Relaxed structures: amorphous Ga42Ge30W20In8 oxide

A learned potential made each cell by melting and quenching, and DFT then relaxed it at 0 K.

A cell of the glass, with its volume free (Ga15Ge10In3O68W7), relaxed in r2SCAN+rVV10:
103
Lattice="11.1584 0 0 0 11.1584 0 0 0 11.1584" pbc="T T T"
O 2.459 6.546 0.054
O 2.448 10.078 0.223
O 5.542 4 0.381
O 6.579 10.416 0.354
O 5.389 8.349 0.526
O 8.714 3.833 0.669
W 0.781 9.713 0.672
O 2.792 3.383 0.797
In 4.657 6.38 0.8
Ga 7.394 0.835 0.988
O 11.115 2.613 0.969
O 4.178 0.934 1.076
O 0.633 4.97 1.083
O 0.684 7.974 1.078
Ga 4.648 2.626 1.392
Ga 7.067 4.031 1.628
O 6.551 5.912 1.623
Ge 1.532 6.376 1.721
Ga 10.226 4.165 1.807
O 8.142 8.626 1.78
O 6.521 2.209 1.905
W 6.529 9.141 1.932
O 8.977 0.718 1.974
O 9.561 5.92 2.215
O 0.462 10.586 2.186
O 3.217 6.228 2.346
O 6.591 10.674 2.93
O 4.203 3.409 2.994
O 5.803 7.901 3.076
O 0.674 6.565 3.277
Ge 9.324 1.534 3.45
O 9.906 3.229 3.438
O 7.524 4.522 3.395
Ge 6.762 6.247 3.363
W 9.968 6.788 3.731
O 10.272 8.619 3.981
Ga 11.085 10.21 3.955
O 8.114 7.136 4.052
O 3.017 8.195 4.135
O 5.28 5.617 4.19
Ga 3.571 6.456 4.226
Ga 6.496 0.711 4.312
Ge 3.986 2.535 4.437
O 10.382 0.623 4.509
O 7.896 1.932 4.468
O 4.744 0.987 4.6
Ga 8.583 3.976 4.879
O 2.442 5.043 4.853
O 2.307 2.368 5.018
O 9.935 5.483 4.956
O 1.507 10.526 4.954
Ge 2.363 9.024 5.481
O 4.752 3.401 5.836
O 7.007 10.775 5.796
O 7.256 5.098 5.869
Ge 5.476 5.031 5.981
Ga 1.354 0.964 6.054
W 1.542 4.109 6.12
O 0.924 8.211 6.091
O 0.282 2.705 6.234
O 4.4 6.43 6.264
O 8.902 3.403 6.722
O 3.634 9.212 6.673
O 0.556 5.393 6.861
O 2.887 0.568 7.078
W 7.176 0.342 7.432
O 6.173 1.795 7.445
O 2.648 3.745 7.423
O 0.142 0.619 7.525
Ga 0.921 7.142 7.484
Ga 10.125 2.201 7.566
Ga 7.837 4.663 7.641
In 4.091 2.111 7.714
O 8.84 0.811 7.795
O 5.835 4.905 7.855
O 8.845 6.103 8.223
In 4.534 7.003 8.214
Ge 3.272 10.138 8.171
O 2.495 6.565 8.382
O 9.763 9.057 8.361
O 1.666 9.549 8.622
Ga 11.142 10.297 8.598
O 6.593 10.39 8.651
O 4.386 8.857 9.082
O 4.098 0.203 9.203
O 0.13 7.021 9.169
W 8.952 7.618 9.223
O 10.116 2.914 9.325
O 7.191 8.038 9.347
O 7.426 3.96 9.425
O 4.425 2.992 9.486
Ge 5.583 4.258 9.685
O 1.252 4.393 9.721
Ge 1.534 6.132 9.8
O 5.001 5.938 9.961
Ga 5.926 9.31 10.083
O 1.752 1.544 10.278
Ge 8.658 2.924 10.276
O 7.857 1.425 10.466
O 10.888 10.327 10.52
Ga 3.287 0.547 10.782
O 9.351 7.368 10.864
W 1.321 3.119 11.065

A cell of the glass, with its volume free (Ga14Ge11In2O67W7), relaxed in r2SCAN+rVV10:
101
Lattice="11.5336 0 0 0 11.5336 0 0 0 11.5336" pbc="T T T"
O 8.641 4.624 0.018
Ga 1.016 8.89 0.05
O 6.78 0.302 0.2
O 4.022 0.675 0.211
In 11.204 0.368 0.388
Ga 1.041 6.064 0.371
O 7.829 9.294 0.385
O 0.033 4.663 0.821
O 7.005 6.701 0.869
O 10.727 2.29 1.117
O 1.834 7.575 1.238
W 7.741 10.801 1.283
O 9.313 0.026 1.39
O 2.36 2.882 1.521
Ga 3.688 7.223 1.546
O 5.016 8.582 1.517
O 1.144 11.43 1.839
O 4.595 5.627 1.91
Ga 0.444 3.231 2.082
Ge 6.266 6.018 2.284
O 6.779 10.402 2.809
O 7.373 4.81 2.892
Ge 2.814 2.485 3.231
O 9.092 9.258 3.211
Ga 5.505 9.014 3.281
O 4.115 1.384 3.536
O 1.176 1.837 3.528
O 0.336 4.357 3.547
O 3.44 7.417 3.568
O 1.262 9.458 3.631
W 0.971 11.326 3.629
O 6.052 7.175 3.657
O 4.207 10.048 4.046
O 2.846 3.985 4.113
O 10.879 11.399 4.126
O 8.344 0.276 4.305
Ge 2.083 8.168 4.44
Ge 7.001 4.223 4.504
O 0.9 6.832 4.522
W 8.332 10.058 4.544
O 7.646 2.652 4.617
Ge 3.957 0.068 4.749
Ga 4.618 6.266 4.738
O 5.354 4.591 4.829
W 1.421 5.06 4.848
O 6.67 9.232 5.043
O 2.207 0.013 5.064
O 7.897 5.166 5.825
O 3.004 5.836 5.752
Ga 8.144 1.429 5.862
O 2.632 8.571 6.04
O 9.31 9.808 6.02
O 4.732 0.62 6.193
O 0.728 4.508 6.308
O 5.004 7.231 6.337
Ge 6.228 8.45 6.625
O 9.792 0.901 6.693
O 7.379 0.062 6.823
O 0.037 10.101 7.027
Ga 3.203 6.985 7.25
O 7.661 7.722 7.192
O 7.648 2.783 7.337
O 10.115 4.1 7.443
W 8.334 4.388 7.41
Ge 5.774 11.474 7.454
O 5.551 9.738 7.576
W 10.074 10.871 7.582
In 1.913 9.558 7.748
O 1.262 7.469 7.936
O 0.992 2.425 8.053
O 3.605 8.422 8.429
O 2.318 11.448 8.358
Ge 11.378 3.61 8.616
O 3.651 5.655 8.63
O 9.942 6.91 8.614
O 9.044 9.839 8.68
O 7.667 5.131 8.842
Ga 8.491 8.039 8.778
O 10.994 0.176 9.017
O 5.475 0.696 8.97
Ge 1.091 0.935 8.986
Ge 0.078 6.753 8.983
O 0.588 5.073 9.22
O 10.434 2.904 9.882
O 7.3 7.455 10.062
Ge 3.863 8.686 10.119
O 3.506 3.259 10.206
W 3.963 5.008 10.259
O 5.305 9.653 10.508
Ga 5.249 0.029 10.634
O 2.401 9.495 10.557
O 1.271 1.328 10.712
O 5.696 4.904 10.656
O 0.355 7.279 10.676
Ga 7.46 5.68 10.756
O 4.385 7.211 10.955
Ga 2.872 1.976 11.448
O 11.16 9.957 11.424
Ga 10.133 3.7 11.504
O 2.698 5.394 11.498
Ga 6.26 8.22 11.517

A cell of the glass, with its volume free (Ga15Ge10In3O68W7), relaxed in r2SCAN+rVV10:
103
Lattice="11.4106 0 0 0 11.4106 0 0 0 11.4106" pbc="T T T"
O 5.864 6.249 0.039
Ga 10.245 0.716 0.202
O 3.861 8.729 0.325
O 5.66 11.357 0.492
O 9.569 2.721 0.599
O 6.558 2.816 0.787
O 2.73 11.317 0.85
Ga 6.66 4.729 0.865
In 5.872 8.259 0.966
W 2.4 8.236 1.224
O 0.357 1.3 1.266
Ga 4.661 2.722 1.336
O 10.709 8.627 1.598
O 2.625 2.87 1.706
O 5.054 4.452 1.849
O 8.232 5.116 1.78
W 2.022 1.214 1.89
O 2.796 6.619 1.851
O 9.465 11.224 1.859
W 9.466 3.792 2.057
O 7.621 8.65 2.116
Ge 9.226 9.401 2.068
Ge 5.618 11.356 2.303
O 4.397 1.228 2.46
O 10.995 4.446 2.463
O 5.253 9.667 2.605
O 5.565 7.068 2.679
O 2.091 9.277 2.653
Ga 4.262 5.805 2.813
O 6.984 0.384 3.259
Ga 8.73 0.801 3.324
O 8.913 2.66 3.341
O 1.783 0.657 3.591
Ga 6.537 8.353 3.656
O 9.248 9.343 3.896
O 3.701 4.831 4.195
Ga 1.894 10.336 4.178
O 7.526 7.118 4.691
O 9.76 0.497 4.801
O 4.02 7.57 4.885
O 1.096 5.969 5.033
Ge 10.247 10.269 4.992
O 0.49 9.81 5.144
O 6.07 9.302 5.192
O 3.42 10.344 5.206
Ge 2.466 4.91 5.356
O 9.546 5.659 5.38
O 1.959 3.292 5.688
W 4.266 8.919 5.924
Ge 11.108 5.913 6.093
W 7.854 6.185 6.198
O 6.201 5.502 6.308
O 5.997 2.948 6.631
O 9.617 9.737 6.622
O 6.961 0.222 6.728
In 7.422 9.614 6.793
O 3.33 5.472 6.908
O 11.276 7.482 6.882
O 2.979 8.473 7.206
Ga 4.937 4.358 7.289
O 0.044 4.664 7.287
O 7.996 7.625 7.259
O 8.726 2.344 7.399
Ga 1.912 2.77 7.396
W 7.098 1.823 7.499
O 5.47 8.939 7.489
O 0.976 1.202 7.556
O 8.529 5.144 7.734
Ge 10.707 8.852 7.755
O 3.685 2.98 8.054
Ga 2.76 6.875 8.051
O 0.473 10.055 8.229
O 7.994 9.902 8.813
O 5.625 4.91 8.898
Ge 0.44 4.982 8.984
W 0.666 0.309 9.126
O 1.354 6.451 9.077
O 1.439 3.521 9.181
Ga 4.946 8.945 9.246
O 6.694 1.688 9.298
Ge 8.731 5.293 9.443
O 4.111 7.28 9.359
O 10.142 8.311 9.35
O 4.79 10.75 9.507
O 2.291 0.471 9.795
Ga 3.25 3.312 9.839
O 11.003 1.52 9.868
Ge 8.302 8.498 9.891
O 10.415 5.076 9.962
O 8.072 6.788 10.049
Ge 4.817 5.806 10.122
In 6.901 11.042 10.238
O 6.434 8.805 10.437
O 7.801 4.218 10.46
O 3.449 4.909 10.683
O 11.255 10.708 10.749
O 8.522 0.75 10.843
Ga 3.958 0.272 10.865
Ga 7.789 2.423 10.871
O 4.09 2.139 10.98
Ga 10.851 8.966 11.176
O 1.188 8.17 11.33
O 8.905 9.297 11.351

A cell of the glass, with its volume free (Ga15Ge10In3O68W7), relaxed in r2SCAN+rVV10:
103
Lattice="11.7561 0 0 0 11.7561 0 0 0 11.7561" pbc="T T T"
Ge 8.339 6.418 0.113
Ga 2.774 7.781 0.05
O 11.169 8.841 0.135
Ga 11.109 1.236 0.331
O 6.624 6.508 0.445
O 10.923 2.982 0.518
Ga 10.309 10.337 0.581
Ga 5.57 7.783 1.037
O 8.654 9.839 1.177
O 0.812 5.025 1.358
O 9.365 6.313 1.507
O 1.598 7.814 1.505
O 3.909 7.082 1.569
In 11.243 7.127 1.628
O 11.163 11.607 1.593
O 7.211 0.132 1.973
Ga 0.05 3.374 2.071
O 4.28 1.052 2.241
O 1.346 1.89 2.216
O 6.413 8.819 2.31
W 7.585 10.184 2.583
Ge 2.812 1.455 3.035
W 2.562 6.807 2.972
Ga 5.849 0.729 3.063
O 10.559 2.228 3.124
O 3.036 5.051 3.325
O 10.442 8.094 3.427
In 11.718 0.464 3.525
O 0.915 6.719 3.548
O 2.15 0.039 3.934
O 8.788 10.112 3.895
O 0.471 4.03 3.952
O 6.156 10.845 3.958
O 6.284 2.049 4.307
O 3.422 7.632 4.309
O 3.072 2.564 4.4
O 11.457 10.384 4.406
Ge 2.132 4.049 4.496
Ga 10.821 2.968 4.769
W 10.377 9.034 4.927
O 0.054 1.535 5.427
O 3.758 9.825 5.523
O 9.537 3.853 5.635
Ga 5.63 10.289 5.631
Ga 2.888 11.401 5.553
O 4.707 0.416 5.686
O 8.788 8.389 5.822
W 5.743 1.948 6.028
Ge 3.92 8.022 6.04
O 11.556 8.044 5.996
O 2.261 4.598 6.136
O 5.649 8.535 6.275
O 4.933 3.471 6.391
O 4.812 6.368 6.377
O 9.952 10.348 6.519
O 7.125 10.752 6.743
O 7.3 1.932 6.89
Ga 3.932 4.914 6.938
O 2.388 0.179 7.216
Ge 10.015 4.37 7.217
O 2.667 7.885 7.219
O 10.074 6.107 7.332
W 8.428 9.619 7.284
In 0.627 1.46 7.37
O 11.607 3.6 7.464
Ge 11.394 7.233 7.567
Ga 6.105 7.154 7.692
O 5.267 1.249 7.972
O 7.601 8.204 8.068
Ga 1.378 4.388 8.268
O 6.615 5.473 8.275
O 0.896 6.262 8.337
Ga 3.771 0.2 8.481
O 2.064 2.571 8.49
O 8.937 3.834 8.452
O 11.438 0.217 8.625
O 3.163 5.095 8.567
O 10.936 8.425 8.732
O 4.609 10.366 8.776
O 8.738 1.208 8.878
Ga 2.697 6.931 8.868
W 6.92 1.502 8.976
O 4.788 7.526 9.026
O 8.947 10.286 8.974
Ge 7.669 4.65 9.347
Ge 9.913 11.71 9.299
O 6.68 3.12 9.713
Ge 4.298 9.027 9.796
O 2.566 8.558 10.017
O 3.444 0.996 10.08
O 6.503 0.395 10.196
O 0.971 3.954 10.162
Ga 10.535 7.855 10.419
W 2.18 2.264 10.451
O 8.76 7.671 10.717
O 8.351 4.922 10.898
O 2.396 6.188 10.902
O 0.921 1.168 11.064
O 10.044 11.746 11.067
O 11.35 6.342 11.154
Ge 0.946 5.257 11.355
O 4.554 8.843 11.568
O 2.92 3.139 11.736

A cell of the glass, with its volume free (Ga14Ge11In2O67W7), relaxed in r2SCAN+rVV10:
101
Lattice="11.3837 0 0 0 11.3837 0 0 0 11.3837" pbc="T T T"
O 1.434 0.013 0.147
O 6.207 2.45 0.158
Ge 4.128 9.876 0.305
O 8.001 7.601 0.372
O 0.13 2.784 0.473
Ga 1.976 3.22 0.584
Ga 6.331 4.273 0.837
Ga 4.858 1.507 0.924
O 10.561 6.023 0.877
O 1.922 4.985 1.035
O 8.235 4.497 1.105
W 0.826 6.454 1.179
O 7.824 10.693 1.151
O 1.208 8.43 1.261
O 3.232 2.302 1.509
O 5.941 6.213 1.479
O 3.42 10.036 1.843
Ge 7.339 7.192 1.965
O 4.977 4.162 2.145
O 3.431 7.264 2.475
O 5.232 1.264 2.69
Ge 8.05 9.962 2.7
Ge 8.836 4.718 2.752
O 6.856 8.649 2.773
Ga 2.376 8.865 2.809
O 9.668 9.255 2.753
W 4.578 5.949 2.948
O 0.873 6.574 2.994
O 8.426 6.41 3.059
Ga 3.955 2.739 3.201
O 10.451 4.478 3.252
O 7.668 3.772 3.719
O 2.247 2.405 3.965
O 3.56 4.895 4.01
O 5.71 6.491 4.149
O 0.919 9.201 4.058
O 7.363 10.862 4.073
Ge 10.565 8.85 4.238
Ga 11.186 5.767 4.345
In 6.431 1.394 4.352
O 3.327 9.376 4.486
O 4.978 2.79 4.755
O 10.34 7.275 4.917
O 11.106 2.435 5.069
O 9.714 10.048 5.221
W 1.335 2.885 5.428
Ge 7.81 3.767 5.51
O 0.933 4.817 5.469
Ga 6.628 10.089 5.594
O 7.689 2.082 5.821
Ga 4.607 4.239 5.757
O 1.821 7.312 5.855
O 5.939 8.483 5.901
W 2.255 9.058 5.881
O 9.303 4.559 5.953
O 5.587 0.194 6.092
O 6.424 4.728 6.224
O 4.34 6.081 6.383
O 2.963 3.868 6.468
Ga 2.388 5.643 6.518
O 1.152 10.339 6.505
W 6.094 6.825 6.641
O 7.966 6.827 6.555
O 1.681 1.704 6.752
Ge 9.531 10.416 6.909
O 7.731 10.692 7.056
O 3.478 9.077 7.217
Ge 9.182 5.741 7.265
O 10.834 6.228 7.47
O 10.345 0.376 7.566
Ga 0.784 0.448 7.71
Ge 6.327 0.371 7.739
O 9.859 8.923 7.728
O 1.954 5.706 8.317
O 5.949 7.091 8.314
O 1.017 8.258 8.443
O 6.637 1.883 8.496
O 8.525 5.008 8.673
Ga 3.683 10.052 8.733
O 2.372 0.043 8.819
O 5.382 10.699 8.755
W 0.567 6.67 8.937
O 0.255 1.741 9.209
Ge 9.779 8.924 9.485
O 11.115 4.55 9.706
O 8.197 9.59 9.729
O 10.044 7.184 9.789
Ga 7.126 2.899 9.923
W 10.765 2.897 10.217
O 2.599 2.557 10.347
O 8.982 2.611 10.253
O 10.99 9.824 10.316
Ge 2.461 0.838 10.425
O 6.716 4.67 10.427
O 3.009 9.306 10.383
In 8.547 5.841 10.58
O 1.168 6.856 10.694
O 4.161 0.257 11.09
Ga 1.171 9.598 11.164
Ga 7.356 9.403 11.287
O 5.583 9.063 11.375
